Relaxed structures from a DFT study of an adlayer of NiCp on Ni(111)

They can include metastable forms and reference structures, such as a clean host or a free molecule. Learned potentials proposed many of the starting structures, and made any amorphous part.

A slab (C5H5Ni101, net moment 64.6 μB), relaxed in rev-vdW-DF2 with the first 50 atoms held:
111
Lattice="12.3637 0 0 -6.1818 10.7072 0 0 0 25" pbc="T T F"
Ni 0 0 6
Ni 2.473 0 6
Ni 4.946 0 6
Ni 7.418 0 6
Ni 9.891 0 6
Ni -1.236 2.141 6
Ni 1.236 2.141 6
Ni 3.709 2.141 6
Ni 6.182 2.141 6
Ni 8.655 2.141 6
Ni -2.473 4.283 6
Ni 0 4.283 6
Ni 2.473 4.283 6
Ni 4.946 4.283 6
Ni 7.418 4.283 6
Ni -3.709 6.424 6
Ni -1.236 6.424 6
Ni 1.236 6.424 6
Ni 3.709 6.424 6
Ni 6.182 6.424 6
Ni -4.946 8.566 6
Ni -2.473 8.566 6
Ni 0 8.566 6
Ni 2.473 8.566 6
Ni 4.946 8.566 6
Ni 0 1.428 8.019
Ni 2.473 1.428 8.019
Ni 4.946 1.428 8.019
Ni 7.418 1.428 8.019
Ni 9.891 1.428 8.019
Ni -1.236 3.569 8.019
Ni 1.236 3.569 8.019
Ni 3.709 3.569 8.019
Ni 6.182 3.569 8.019
Ni 8.655 3.569 8.019
Ni -2.473 5.71 8.019
Ni 0 5.71 8.019
Ni 2.473 5.71 8.019
Ni 4.946 5.71 8.019
Ni 7.418 5.71 8.019
Ni -3.709 7.852 8.019
Ni -1.236 7.852 8.019
Ni 1.236 7.852 8.019
Ni 3.709 7.852 8.019
Ni 6.182 7.852 8.019
Ni -4.946 9.993 8.019
Ni -2.473 9.993 8.019
Ni 0 9.993 8.019
Ni 2.473 9.993 8.019
Ni 4.946 9.993 8.019
Ni 1.237 0.714 10.035
Ni 3.71 0.713 10.034
Ni 6.183 0.713 10.035
Ni 8.658 0.711 10.04
Ni 11.125 0.711 10.04
Ni 0.001 2.855 10.036
Ni 2.473 2.855 10.035
Ni 4.947 2.856 10.035
Ni 7.419 2.855 10.036
Ni 9.892 2.854 10.036
Ni -1.235 4.996 10.036
Ni 1.238 5 10.04
Ni 3.71 4.99 10.022
Ni 6.182 5 10.041
Ni 8.655 4.997 10.036
Ni -2.472 7.137 10.036
Ni 0.004 7.136 10.04
Ni 2.474 7.138 10.034
Ni 4.945 7.138 10.033
Ni 7.415 7.136 10.041
Ni -3.709 9.279 10.035
Ni -1.235 9.279 10.035
Ni 1.232 9.282 10.023
Ni 3.709 9.279 10.034
Ni 6.188 9.283 10.022
Ni 0.002 0.003 12.03
Ni 2.472 0.003 12.034
Ni 4.941 0.003 12.034
Ni 7.412 0.002 12.029
Ni 1.233 2.143 12.036
Ni 3.706 2.14 12.034
Ni 6.179 2.143 12.035
Ni 8.652 2.144 12.035
Ni 11.124 2.144 12.036
Ni -0.004 4.285 12.036
Ni 2.471 4.28 12.03
Ni 4.94 4.281 12.03
Ni 7.415 4.285 12.035
Ni 9.888 4.285 12.035
Ni -1.24 6.425 12.035
Ni 3.705 6.402 12.033
Ni 8.651 6.426 12.035
Ni -4.946 8.572 12.029
Ni -2.476 8.567 12.035
Ni -0.005 8.57 12.029
Ni 2.452 8.577 12.035
Ni 4.964 8.581 12.03
Ni 1.235 6.427 12.056
Ni 6.175 6.428 12.059
Ni 3.706 10.706 12.057
Ni 3.72 7.852 13.849
H 3.094 5.64 15.539
H 5.639 6.569 15.533
H 1.424 7.771 15.544
H 5.54 9.275 15.525
H 2.936 10.019 15.535
C 3.393 6.685 15.558
C 4.737 7.176 15.554
C 2.51 7.81 15.56
C 4.684 8.605 15.551
C 3.309 8.998 15.555

A slab (C5H5Ni101, net moment 64.6 μB), relaxed in rev-vdW-DF2 with the first 50 atoms held:
111
Lattice="12.3637 0 0 -6.1818 10.7072 0 0 0 25" pbc="T T F"
Ni 0 0 6
Ni 2.473 0 6
Ni 4.946 0 6
Ni 7.418 0 6
Ni 9.891 0 6
Ni -1.236 2.141 6
Ni 1.236 2.141 6
Ni 3.709 2.141 6
Ni 6.182 2.141 6
Ni 8.655 2.141 6
Ni -2.473 4.283 6
Ni 0 4.283 6
Ni 2.473 4.283 6
Ni 4.946 4.283 6
Ni 7.418 4.283 6
Ni -3.709 6.424 6
Ni -1.236 6.424 6
Ni 1.236 6.424 6
Ni 3.709 6.424 6
Ni 6.182 6.424 6
Ni -4.946 8.566 6
Ni -2.473 8.566 6
Ni 0 8.566 6
Ni 2.473 8.566 6
Ni 4.946 8.566 6
Ni 0 1.428 8.019
Ni 2.473 1.428 8.019
Ni 4.946 1.428 8.019
Ni 7.418 1.428 8.019
Ni 9.891 1.428 8.019
Ni -1.236 3.569 8.019
Ni 1.236 3.569 8.019
Ni 3.709 3.569 8.019
Ni 6.182 3.569 8.019
Ni 8.655 3.569 8.019
Ni -2.473 5.71 8.019
Ni 0 5.71 8.019
Ni 2.473 5.71 8.019
Ni 4.946 5.71 8.019
Ni 7.418 5.71 8.019
Ni -3.709 7.852 8.019
Ni -1.236 7.852 8.019
Ni 1.236 7.852 8.019
Ni 3.709 7.852 8.019
Ni 6.182 7.852 8.019
Ni -4.946 9.993 8.019
Ni -2.473 9.993 8.019
Ni 0 9.993 8.019
Ni 2.473 9.993 8.019
Ni 4.946 9.993 8.019
Ni 1.237 0.713 10.036
Ni 3.71 0.711 10.035
Ni 6.183 0.713 10.036
Ni 8.655 0.714 10.036
Ni 11.128 0.714 10.036
Ni 0 2.855 10.036
Ni 2.473 2.855 10.035
Ni 4.946 2.855 10.035
Ni 7.419 2.855 10.036
Ni 9.892 2.859 10.042
Ni -1.237 4.996 10.034
Ni 1.235 4.997 10.034
Ni 3.71 4.997 10.035
Ni 6.184 4.997 10.034
Ni 8.656 4.994 10.032
Ni -2.472 7.138 10.026
Ni 0.001 7.139 10.033
Ni 2.473 7.139 10.036
Ni 4.946 7.138 10.036
Ni 7.418 7.14 10.031
Ni -3.71 9.278 10.033
Ni -1.234 9.279 10.032
Ni 1.234 9.277 10.041
Ni 3.71 9.279 10.036
Ni 6.186 9.277 10.042
Ni 2.467 0.008 12.033
Ni 4.946 0.009 12.033
Ni 7.417 0.003 12.037
Ni 9.888 0.002 12.034
Ni 12.36 0.003 12.036
Ni 1.233 2.143 12.035
Ni 3.706 2.146 12.034
Ni 6.179 2.143 12.036
Ni 8.651 2.142 12.037
Ni 11.125 2.142 12.037
Ni 0.001 4.279 12.033
Ni 2.471 4.284 12.034
Ni 4.94 4.283 12.034
Ni 7.41 4.277 12.033
Ni 9.887 4.286 12.048
Ni -1.211 6.41 12.033
Ni 1.24 6.426 12.032
Ni 3.706 6.426 12.035
Ni 6.171 6.425 12.033
Ni 8.617 6.405 12.026
Ni -4.946 8.566 12.048
Ni -2.474 8.604 12.031
Ni -0.004 8.568 12.046
Ni 2.471 8.568 12.037
Ni 4.941 8.568 12.037
Ni -2.493 7.138 13.834
H -2.584 4.828 15.515
C -2.543 5.914 15.539
H -0.335 6.337 15.525
H 7.65 6.503 15.516
C -1.355 6.711 15.545
C -3.668 6.8 15.54
C -3.175 8.141 15.548
C -1.744 8.087 15.549
H -1.074 8.942 15.534
H -3.78 9.044 15.53

A slab (C5H5Ni101, net moment 64.6 μB), relaxed in rev-vdW-DF2 with the first 50 atoms held:
111
Lattice="12.3637 0 0 -6.1818 10.7072 0 0 0 25" pbc="T T F"
Ni 0 0 6
Ni 2.473 0 6
Ni 4.946 0 6
Ni 7.418 0 6
Ni 9.891 0 6
Ni -1.236 2.141 6
Ni 1.236 2.141 6
Ni 3.709 2.141 6
Ni 6.182 2.141 6
Ni 8.655 2.141 6
Ni -2.473 4.283 6
Ni 0 4.283 6
Ni 2.473 4.283 6
Ni 4.946 4.283 6
Ni 7.418 4.283 6
Ni -3.709 6.424 6
Ni -1.236 6.424 6
Ni 1.236 6.424 6
Ni 3.709 6.424 6
Ni 6.182 6.424 6
Ni -4.946 8.566 6
Ni -2.473 8.566 6
Ni 0 8.566 6
Ni 2.473 8.566 6
Ni 4.946 8.566 6
Ni 0 1.428 8.019
Ni 2.473 1.428 8.019
Ni 4.946 1.428 8.019
Ni 7.418 1.428 8.019
Ni 9.891 1.428 8.019
Ni -1.236 3.569 8.019
Ni 1.236 3.569 8.019
Ni 3.709 3.569 8.019
Ni 6.182 3.569 8.019
Ni 8.655 3.569 8.019
Ni -2.473 5.71 8.019
Ni 0 5.71 8.019
Ni 2.473 5.71 8.019
Ni 4.946 5.71 8.019
Ni 7.418 5.71 8.019
Ni -3.709 7.852 8.019
Ni -1.236 7.852 8.019
Ni 1.236 7.852 8.019
Ni 3.709 7.852 8.019
Ni 6.182 7.852 8.019
Ni -4.946 9.993 8.019
Ni -2.473 9.993 8.019
Ni 0 9.993 8.019
Ni 2.473 9.993 8.019
Ni 4.946 9.993 8.019
Ni 1.237 0.713 10.035
Ni 3.71 0.713 10.036
Ni 6.183 0.717 10.041
Ni 8.654 0.713 10.036
Ni 11.128 0.713 10.035
Ni 0.001 2.855 10.035
Ni 2.475 2.856 10.035
Ni 4.947 2.854 10.032
Ni 7.418 2.854 10.033
Ni 9.89 2.856 10.034
Ni -1.236 4.997 10.036
Ni 1.237 4.997 10.036
Ni 3.71 4.998 10.033
Ni 6.182 4.997 10.026
Ni 8.655 4.997 10.034
Ni -2.476 7.136 10.042
Ni 0.001 7.138 10.036
Ni 2.477 7.136 10.042
Ni 4.944 7.137 10.032
Ni 7.421 7.138 10.032
Ni -3.708 9.279 10.036
Ni -1.236 9.279 10.036
Ni 1.237 9.279 10.036
Ni 3.709 9.279 10.036
Ni 6.182 9.277 10.035
Ni -0.003 0.004 12.034
Ni 2.47 0.002 12.036
Ni 4.942 0 12.037
Ni 7.416 0 12.037
Ni 9.888 0.002 12.035
Ni -1.238 2.142 12.034
Ni 1.231 2.142 12.034
Ni 3.702 2.136 12.033
Ni 6.178 2.143 12.046
Ni 8.655 2.137 12.032
Ni -2.469 4.284 12.033
Ni -0.003 4.285 12.035
Ni 2.463 4.284 12.033
Ni 4.912 4.265 12.031
Ni 7.444 4.267 12.032
Ni -1.238 6.426 12.037
Ni 1.232 6.426 12.036
Ni 3.709 6.424 12.048
Ni 8.65 6.426 12.048
Ni 6.18 6.466 12.027
Ni -4.945 8.576 12.033
Ni -2.474 8.569 12.037
Ni -0.003 8.567 12.034
Ni 2.469 8.569 12.037
Ni 4.939 8.575 12.033
Ni 6.176 5.012 13.834
H 5.186 2.938 15.531
H 7.85 3.426 15.52
C 5.657 3.918 15.548
C 7.063 4.175 15.542
C 4.976 5.178 15.549
H 3.899 5.321 15.534
C 7.254 5.594 15.538
H 8.21 6.11 15.514
C 5.963 6.212 15.543
H 5.767 7.281 15.521

A slab (C5H5Ni101, net moment 63.8 μB), relaxed in rev-vdW-DF2 with the first 50 atoms held:
111
Lattice="12.3637 0 0 -6.1818 10.7072 0 0 0 25" pbc="T T F"
Ni 0 0 6
Ni 2.473 0 6
Ni 4.946 0 6
Ni 7.418 0 6
Ni 9.891 0 6
Ni -1.236 2.141 6
Ni 1.236 2.141 6
Ni 3.709 2.141 6
Ni 6.182 2.141 6
Ni 8.655 2.141 6
Ni -2.473 4.283 6
Ni 0 4.283 6
Ni 2.473 4.283 6
Ni 4.946 4.283 6
Ni 7.418 4.283 6
Ni -3.709 6.424 6
Ni -1.236 6.424 6
Ni 1.236 6.424 6
Ni 3.709 6.424 6
Ni 6.182 6.424 6
Ni -4.946 8.566 6
Ni -2.473 8.566 6
Ni 0 8.566 6
Ni 2.473 8.566 6
Ni 4.946 8.566 6
Ni 0 1.428 8.019
Ni 2.473 1.428 8.019
Ni 4.946 1.428 8.019
Ni 7.418 1.428 8.019
Ni 9.891 1.428 8.019
Ni -1.236 3.569 8.019
Ni 1.236 3.569 8.019
Ni 3.709 3.569 8.019
Ni 6.182 3.569 8.019
Ni 8.655 3.569 8.019
Ni -2.473 5.71 8.019
Ni 0 5.71 8.019
Ni 2.473 5.71 8.019
Ni 4.946 5.71 8.019
Ni 7.418 5.71 8.019
Ni -3.709 7.852 8.019
Ni -1.236 7.852 8.019
Ni 1.236 7.852 8.019
Ni 3.709 7.852 8.019
Ni 6.182 7.852 8.019
Ni -4.946 9.993 8.019
Ni -2.473 9.993 8.019
Ni 0 9.993 8.019
Ni 2.473 9.993 8.019
Ni 4.946 9.993 8.019
Ni 1.235 0.717 10.042
Ni 3.707 0.711 10.038
Ni 6.183 0.711 10.034
Ni 8.661 0.711 10.039
Ni 11.131 0.704 10.012
Ni 0.004 2.879 10.036
Ni 2.47 2.854 10.031
Ni 4.944 2.856 10.033
Ni 7.414 2.855 10.026
Ni 9.873 2.872 10.014
Ni 1.229 4.991 10.045
Ni 3.71 4.999 10.031
Ni 6.187 5 10.03
Ni -2.459 7.128 10.046
Ni -0.01 7.129 10.042
Ni 2.477 7.14 10.025
Ni 4.951 7.142 10.031
Ni 7.424 7.138 10.03
Ni -3.707 9.278 10.036
Ni -1.235 9.277 10.032
Ni 1.238 9.276 10.033
Ni 3.712 9.282 10.037
Ni 6.186 9.278 10.027
Ni -1.234 4.98 10.078
Ni 8.671 4.99 10.052
Ni 11.067 2.137 11.912
Ni 4.944 0 12.034
Ni 1.256 2.14 12.045
Ni 3.713 2.141 12.03
Ni 6.172 2.139 12.032
Ni 8.624 2.134 12.017
Ni 2.505 4.287 12.018
Ni 4.952 4.287 12.031
Ni 7.404 4.284 12.022
Ni 3.724 6.435 12.029
Ni 6.18 6.428 12.031
Ni 8.63 6.437 12.013
Ni 1.279 6.458 11.999
Ni -4.951 8.575 12.033
Ni -2.474 8.573 12.03
Ni 0.001 8.576 12.028
Ni 2.481 8.579 12.032
Ni 4.952 8.574 12.033
Ni -3.709 10.706 12.048
Ni 1.232 10.704 12.034
Ni 0.005 0.001 12.061
Ni -1.24 6.425 12.093
Ni 3.718 10.706 12.059
Ni 9.876 4.238 12.171
Ni 0.068 4.306 12.201
Ni -0.28 1.648 13.816
C -1.089 5.115 13.882
H -1.28 6.209 14.015
C -2.127 4.127 14.192
C 0.197 4.546 14.252
H 9.236 4.427 14.52
H 1.072 5.159 14.478
C -1.458 3.003 14.863
C -0.055 3.28 14.937
H 10.355 2.316 15.51
H 0.649 2.866 15.668

A slab (C5H5Ni101, net moment 64.6 μB), relaxed in rev-vdW-DF2 with the first 50 atoms held:
111
Lattice="12.3637 0 0 -6.1818 10.7072 0 0 0 25" pbc="T T F"
Ni 0 0 6
Ni 2.473 0 6
Ni 4.946 0 6
Ni 7.418 0 6
Ni 9.891 0 6
Ni -1.236 2.141 6
Ni 1.236 2.141 6
Ni 3.709 2.141 6
Ni 6.182 2.141 6
Ni 8.655 2.141 6
Ni -2.473 4.283 6
Ni 0 4.283 6
Ni 2.473 4.283 6
Ni 4.946 4.283 6
Ni 7.418 4.283 6
Ni -3.709 6.424 6
Ni -1.236 6.424 6
Ni 1.236 6.424 6
Ni 3.709 6.424 6
Ni 6.182 6.424 6
Ni -4.946 8.566 6
Ni -2.473 8.566 6
Ni 0 8.566 6
Ni 2.473 8.566 6
Ni 4.946 8.566 6
Ni 0 1.428 8.019
Ni 2.473 1.428 8.019
Ni 4.946 1.428 8.019
Ni 7.418 1.428 8.019
Ni 9.891 1.428 8.019
Ni -1.236 3.569 8.019
Ni 1.236 3.569 8.019
Ni 3.709 3.569 8.019
Ni 6.182 3.569 8.019
Ni 8.655 3.569 8.019
Ni -2.473 5.71 8.019
Ni 0 5.71 8.019
Ni 2.473 5.71 8.019
Ni 4.946 5.71 8.019
Ni 7.418 5.71 8.019
Ni -3.709 7.852 8.019
Ni -1.236 7.852 8.019
Ni 1.236 7.852 8.019
Ni 3.709 7.852 8.019
Ni 6.182 7.852 8.019
Ni -4.946 9.993 8.019
Ni -2.473 9.993 8.019
Ni 0 9.993 8.019
Ni 2.473 9.993 8.019
Ni 4.946 9.993 8.019
Ni 1.241 0.711 10.042
Ni 3.708 0.713 10.033
Ni 6.184 0.713 10.032
Ni 8.652 0.711 10.041
Ni 11.128 0.714 10.036
Ni 0.001 2.855 10.036
Ni 2.473 2.854 10.036
Ni 4.946 2.853 10.034
Ni 7.419 2.854 10.036
Ni 9.892 2.855 10.036
Ni -1.236 5.001 10.042
Ni 1.236 4.996 10.036
Ni 3.71 4.996 10.035
Ni 6.183 4.996 10.035
Ni 8.656 4.996 10.036
Ni -2.471 7.136 10.032
Ni 0 7.137 10.034
Ni 2.472 7.139 10.034
Ni 4.946 7.138 10.035
Ni 7.421 7.139 10.034
Ni -3.709 9.282 10.032
Ni -1.236 9.279 10.026
Ni 1.237 9.281 10.033
Ni 3.709 9.28 10.036
Ni 6.183 9.28 10.036
Ni 2.473 0 12.048
Ni 4.945 0.039 12.029
Ni 7.414 0.003 12.046
Ni 9.89 0.003 12.037
Ni 12.359 0.002 12.037
Ni 1.233 2.144 12.037
Ni 8.653 2.145 12.037
Ni 11.124 2.143 12.034
Ni 3.703 2.15 12.033
Ni 6.182 2.151 12.033
Ni -0.003 4.283 12.037
Ni 2.47 4.285 12.035
Ni 4.942 4.287 12.034
Ni 7.415 4.284 12.036
Ni 9.887 4.283 12.037
Ni -1.24 6.428 12.048
Ni 1.237 6.421 12.033
Ni 3.708 6.425 12.034
Ni 6.176 6.425 12.034
Ni 8.646 6.419 12.033
Ni -2.509 8.546 12.027
Ni 0.025 8.552 12.034
Ni 2.476 8.568 12.032
Ni 4.942 8.568 12.035
Ni 7.407 8.567 12.033
Ni -1.256 9.285 13.834
H 6.293 0.429 15.526
H 3.585 0.453 15.525
H -1.279 6.98 15.523
C -1.269 8.067 15.543
H -3.456 8.592 15.521
H 0.926 8.554 15.525
C -2.419 8.919 15.543
C -0.105 8.898 15.545
C -1.966 10.275 15.545
C -0.534 10.262 15.545

A slab (C10H10Ni102, net moment 64.2 μB), relaxed in rev-vdW-DF2 with the first 50 atoms held:
122
Lattice="12.3637 0 0 -6.1818 10.7072 0 0 0 25" pbc="T T F"
Ni 0 0 6
Ni 2.473 0 6
Ni 4.946 0 6
Ni 7.418 0 6
Ni 9.891 0 6
Ni -1.236 2.141 6
Ni 1.236 2.141 6
Ni 3.709 2.141 6
Ni 6.182 2.141 6
Ni 8.655 2.141 6
Ni -2.473 4.283 6
Ni 0 4.283 6
Ni 2.473 4.283 6
Ni 4.946 4.283 6
Ni 7.418 4.283 6
Ni -3.709 6.424 6
Ni -1.236 6.424 6
Ni 1.236 6.424 6
Ni 3.709 6.424 6
Ni 6.182 6.424 6
Ni -4.946 8.566 6
Ni -2.473 8.566 6
Ni 0 8.566 6
Ni 2.473 8.566 6
Ni 4.946 8.566 6
Ni 0 1.428 8.019
Ni 2.473 1.428 8.019
Ni 4.946 1.428 8.019
Ni 7.418 1.428 8.019
Ni 9.891 1.428 8.019
Ni -1.236 3.569 8.019
Ni 1.236 3.569 8.019
Ni 3.709 3.569 8.019
Ni 6.182 3.569 8.019
Ni 8.655 3.569 8.019
Ni -2.473 5.71 8.019
Ni 0 5.71 8.019
Ni 2.473 5.71 8.019
Ni 4.946 5.71 8.019
Ni 7.418 5.71 8.019
Ni -3.709 7.852 8.019
Ni -1.236 7.852 8.019
Ni 1.236 7.852 8.019
Ni 3.709 7.852 8.019
Ni 6.182 7.852 8.019
Ni -4.946 9.993 8.019
Ni -2.473 9.993 8.019
Ni 0 9.993 8.019
Ni 2.473 9.993 8.019
Ni 4.946 9.993 8.019
Ni 1.236 0.717 10.033
Ni 3.709 0.714 10.03
Ni 6.181 0.712 10.034
Ni 8.656 0.711 10.036
Ni 11.119 0.717 10.004
Ni 2.466 2.852 10.039
Ni 4.942 2.856 10.033
Ni 7.415 2.856 10.026
Ni 9.881 2.866 10.024
Ni 1.23 4.99 10.043
Ni 3.709 4.997 10.032
Ni 6.187 5.001 10.03
Ni 8.67 4.99 10.048
Ni -2.46 7.13 10.047
Ni -0.01 7.129 10.042
Ni 2.477 7.139 10.024
Ni 4.951 7.142 10.034
Ni 7.424 7.14 10.032
Ni -3.708 9.28 10.038
Ni -1.238 9.277 10.034
Ni 1.237 9.275 10.033
Ni 3.714 9.281 10.039
Ni 6.185 9.274 10.022
Ni 0.002 2.874 10.053
Ni -1.234 4.981 10.071
Ni 4.944 0.001 12.031
Ni 3.718 2.141 12.029
Ni 6.173 2.139 12.033
Ni 8.621 2.129 12.017
Ni 11.08 2.127 11.965
Ni 2.505 4.286 12.021
Ni 4.952 4.286 12.034
Ni 7.404 4.281 12.022
Ni 3.722 6.432 12.031
Ni 6.18 6.423 12.029
Ni 8.63 6.43 12.008
Ni 1.278 6.458 11.999
Ni -2.47 8.569 12.037
Ni 0 8.573 12.03
Ni 2.476 8.575 12.034
Ni 4.946 8.565 12.047
Ni 1.226 10.701 12.035
Ni 6.144 10.705 11.997
Ni 2.489 0.005 12.054
Ni 1.256 2.136 12.067
Ni -1.24 6.423 12.092
Ni 7.413 8.569 12.056
Ni 3.698 10.704 12.05
Ni 9.876 4.229 12.152
Ni 0.067 4.308 12.188
Ni -0.202 1.504 13.873
C -1.068 5.071 13.862
Ni -5.03 10.112 13.916
H -1.264 6.163 14.011
C -2.106 4.072 14.147
C 0.215 4.498 14.236
H 9.26 4.363 14.492
H 1.088 5.109 14.477
C -1.436 2.937 14.804
C -0.039 3.226 14.909
H 7.795 7.506 15.027
H -2.606 9.366 15.241
C -4.704 8.551 15.299
H 10.362 2.255 15.445
C -3.666 9.531 15.416
H 5.435 8.708 15.563
C 6.413 9.183 15.585
H 0.646 2.847 15.675
C 1.912 0.065 15.772
H 2.437 1.004 15.929
C -5.69 10.562 15.876
H -0.242 0.568 16.249

A slab (C10H10Ni102, net moment 63.6 μB), relaxed in rev-vdW-DF2 with the first 50 atoms held:
122
Lattice="12.3637 0 0 -6.1818 10.7072 0 0 0 25" pbc="T T F"
Ni 0 0 6
Ni 2.473 0 6
Ni 4.946 0 6
Ni 7.418 0 6
Ni 9.891 0 6
Ni -1.236 2.141 6
Ni 1.236 2.141 6
Ni 3.709 2.141 6
Ni 6.182 2.141 6
Ni 8.655 2.141 6
Ni -2.473 4.283 6
Ni 0 4.283 6
Ni 2.473 4.283 6
Ni 4.946 4.283 6
Ni 7.418 4.283 6
Ni -3.709 6.424 6
Ni -1.236 6.424 6
Ni 1.236 6.424 6
Ni 3.709 6.424 6
Ni 6.182 6.424 6
Ni -4.946 8.566 6
Ni -2.473 8.566 6
Ni 0 8.566 6
Ni 2.473 8.566 6
Ni 4.946 8.566 6
Ni 0 1.428 8.019
Ni 2.473 1.428 8.019
Ni 4.946 1.428 8.019
Ni 7.418 1.428 8.019
Ni 9.891 1.428 8.019
Ni -1.236 3.569 8.019
Ni 1.236 3.569 8.019
Ni 3.709 3.569 8.019
Ni 6.182 3.569 8.019
Ni 8.655 3.569 8.019
Ni -2.473 5.71 8.019
Ni 0 5.71 8.019
Ni 2.473 5.71 8.019
Ni 4.946 5.71 8.019
Ni 7.418 5.71 8.019
Ni -3.709 7.852 8.019
Ni -1.236 7.852 8.019
Ni 1.236 7.852 8.019
Ni 3.709 7.852 8.019
Ni 6.182 7.852 8.019
Ni -4.946 9.993 8.019
Ni -2.473 9.993 8.019
Ni 0 9.993 8.019
Ni 2.473 9.993 8.019
Ni 4.946 9.993 8.019
Ni 1.238 0.714 10.029
Ni 3.71 0.712 10.029
Ni 6.181 0.71 10.032
Ni 8.658 0.715 10.037
Ni 11.125 0.742 10.049
Ni 2.467 2.853 10.035
Ni 4.942 2.855 10.031
Ni 7.42 2.852 10.022
Ni 1.232 4.997 10.027
Ni 3.707 5.002 10.026
Ni 6.176 5.002 10.019
Ni 8.658 4.993 10.028
Ni -0.015 7.125 10.048
Ni 2.473 7.144 10.027
Ni 7.421 7.133 10.019
Ni 4.945 7.15 10.031
Ni -3.707 9.276 10.031
Ni -1.24 9.272 10.035
Ni 1.235 9.275 10.033
Ni 3.714 9.291 10.041
Ni 6.18 9.286 10.024
Ni 0 2.864 10.051
Ni 9.903 2.861 10.063
Ni -1.246 4.986 10.059
Ni -2.46 7.124 10.056
Ni 2.493 -0.001 12.048
Ni 9.888 0.01 12.045
Ni 3.719 2.139 12.027
Ni 6.165 2.133 12.03
Ni 8.611 2.12 12.021
Ni 2.505 4.291 12.013
Ni 4.934 4.285 12.03
Ni 7.349 4.281 11.996
Ni 3.714 6.435 12.03
Ni 6.162 6.424 12.022
Ni 8.613 6.438 12.007
Ni 1.271 6.453 12.007
Ni 7.407 8.54 12.017
Ni -2.472 8.564 12.044
Ni -0.003 8.567 12.029
Ni 2.476 8.579 12.034
Ni 4.942 8.568 12.049
Ni -1.236 10.703 12.029
Ni 1.226 10.699 12.035
Ni 6.167 10.688 12.022
Ni 1.279 2.134 12.054
Ni -1.233 2.18 12.142
Ni 0.076 4.308 12.085
Ni 9.777 4.283 12.117
Ni -1.214 6.399 12.16
Ni -4.942 9.924 13.888
Ni 0.05 1.334 13.967
C 9.973 3.499 14.014
C -0.189 4.363 14.043
C -2.471 4.94 14.042
C -1.12 5.494 14.027
C -0.963 3.091 14.076
H 9.171 2.848 14.369
H 9.019 5.496 14.392
H 0.786 4.439 14.531
H -0.869 6.443 14.517
H -0.748 2.432 15.014
H -2.983 8.363 15.214
H 3.348 0.339 15.447
C -3.819 9.032 15.404
H 6.774 7.639 15.483
C -3.739 10.448 15.522
C 7.17 8.649 15.553
C 1.114 0.254 15.763
C 6.405 9.823 15.788
H 5.331 9.857 15.954
H 0.907 1.246 16.169

A slab (C10H10Ni102, net moment 64.3 μB), relaxed in rev-vdW-DF2 with the first 50 atoms held:
122
Lattice="12.3637 0 0 -6.1818 10.7072 0 0 0 25" pbc="T T F"
Ni 0 0 6
Ni 2.473 0 6
Ni 4.946 0 6
Ni 7.418 0 6
Ni 9.891 0 6
Ni -1.236 2.141 6
Ni 1.236 2.141 6
Ni 3.709 2.141 6
Ni 6.182 2.141 6
Ni 8.655 2.141 6
Ni -2.473 4.283 6
Ni 0 4.283 6
Ni 2.473 4.283 6
Ni 4.946 4.283 6
Ni 7.418 4.283 6
Ni -3.709 6.424 6
Ni -1.236 6.424 6
Ni 1.236 6.424 6
Ni 3.709 6.424 6
Ni 6.182 6.424 6
Ni -4.946 8.566 6
Ni -2.473 8.566 6
Ni 0 8.566 6
Ni 2.473 8.566 6
Ni 4.946 8.566 6
Ni 0 1.428 8.019
Ni 2.473 1.428 8.019
Ni 4.946 1.428 8.019
Ni 7.418 1.428 8.019
Ni 9.891 1.428 8.019
Ni -1.236 3.569 8.019
Ni 1.236 3.569 8.019
Ni 3.709 3.569 8.019
Ni 6.182 3.569 8.019
Ni 8.655 3.569 8.019
Ni -2.473 5.71 8.019
Ni 0 5.71 8.019
Ni 2.473 5.71 8.019
Ni 4.946 5.71 8.019
Ni 7.418 5.71 8.019
Ni -3.709 7.852 8.019
Ni -1.236 7.852 8.019
Ni 1.236 7.852 8.019
Ni 3.709 7.852 8.019
Ni 6.182 7.852 8.019
Ni -4.946 9.993 8.019
Ni -2.473 9.993 8.019
Ni 0 9.993 8.019
Ni 2.473 9.993 8.019
Ni 4.946 9.993 8.019
Ni 1.22 0.697 10.037
Ni 3.705 0.707 10.037
Ni 6.184 0.716 10.04
Ni 8.67 0.707 10.046
Ni 7.418 2.85 10.032
Ni -0.025 2.862 10.014
Ni 2.481 2.858 10.015
Ni 4.948 2.851 10.025
Ni -1.236 5 10.028
Ni 1.243 4.991 10.042
Ni 3.704 4.99 10.039
Ni 6.185 4.993 10.02
Ni 8.655 4.994 10.028
Ni -2.473 7.142 10.033
Ni 0.005 7.136 10.036
Ni 2.478 7.136 10.037
Ni 4.943 7.131 10.027
Ni 7.418 7.139 10.03
Ni -3.709 9.287 10.04
Ni -1.234 9.282 10.036
Ni 1.239 9.28 10.033
Ni 3.711 9.291 10.041
Ni 6.182 9.287 10.042
Ni 11.141 0.72 10.074
Ni 9.902 2.847 10.05
Ni 1.198 2.18 11.91
Ni 3.721 2.116 12.049
Ni 8.629 2.157 12.014
Ni -2.48 4.299 12.024
Ni -0.007 4.31 12.018
Ni 4.965 4.29 12.017
Ni 7.422 4.29 12.02
Ni -3.706 6.423 12.033
Ni -1.24 6.436 12.034
Ni 1.236 6.425 12.035
Ni 3.701 6.41 12.047
Ni 6.189 6.415 12.02
Ni -4.932 8.543 12.022
Ni 4.936 8.513 11.998
Ni -2.472 8.567 12.034
Ni 0 8.564 12.036
Ni 2.464 8.558 12.03
Ni -1.233 10.699 12.04
Ni 1.23 10.704 12.032
Ni 2.478 0.009 12.071
Ni 9.885 -0.001 12.093
Ni 6.174 2.144 12.052
Ni 2.474 4.276 12.102
Ni -1.219 2.179 12.168
Ni 6.194 10.645 12.185
C 11.095 0.521 13.859
Ni 2.158 1.732 13.86
Ni 3.853 3.528 13.943
H 10.064 0.103 14.002
C -0.977 1.92 14.19
C 6.079 10.435 14.221
H 10.603 2.61 14.517
H 6.02 9.369 14.452
C 0.841 0.606 14.91
C 0.323 1.937 14.87
H 6.42 4.35 14.971
H 4.354 6.092 15.119
C 5.404 4.108 15.273
C 4.31 5.031 15.353
H 0.595 2.754 15.54
H 1.558 0.206 15.636
C 4.925 2.818 15.64
H 5.507 1.901 15.661
C 3.153 4.311 15.769
C 3.527 2.935 15.942
H 2.162 4.734 15.915
H 2.903 2.147 16.361
